Relaxed structures from a DFT study of the gas-phase reaction MoO2Br2 + Si(OH)(OSiH3)3 → MoO2(OH)Br + SiBr(OSiH3)3; second reactant: a molecular model of a lone silanol, surface modeled: silica

They can include metastable forms and fragments. Learned potentials proposed many of the starting structures.

A free molecule (1 Br, 1 H, 1 Mo and 3 O atoms, singlet), relaxed in ωB97X-D3(BJ):
6
pbc="F F F"
Mo 0.373 0.159 -0.076
Br -0.256 2.476 -0.07
O -0.926 -0.871 0.772
H -1.59 -1.398 0.309
O 1.824 -0.027 0.715
O 0.575 -0.338 -1.65

The reactants' complex (2 Br, 10 H, 1 Mo, 6 O and 4 Si atoms, singlet), relaxed in ωB97X-D3(BJ):
23
pbc="F F F"
Mo 1.13 -0.675 2.999
Br -0.364 0.612 4.453
Br 0.664 -2.466 1.403
O 2.378 0.261 2.45
O 1.81 -1.615 4.182
O -0.315 0.417 1.469
H -0.817 1.113 1.914
Si -0.19 0.548 -0.192
O -1.153 -0.519 -0.915
Si -2.148 -1.813 -0.702
H -2.621 -1.862 0.703
H -3.303 -1.632 -1.614
H -1.43 -3.061 -1.05
O -0.682 2.051 -0.518
Si -1.141 2.881 -1.869
H -0.858 4.316 -1.639
H -2.592 2.68 -2.1
H -0.375 2.386 -3.04
O 1.342 0.33 -0.599
Si 2.426 -0.761 -1.195
H 1.705 -1.922 -1.77
H 3.334 -1.195 -0.111
H 3.198 -0.076 -2.259
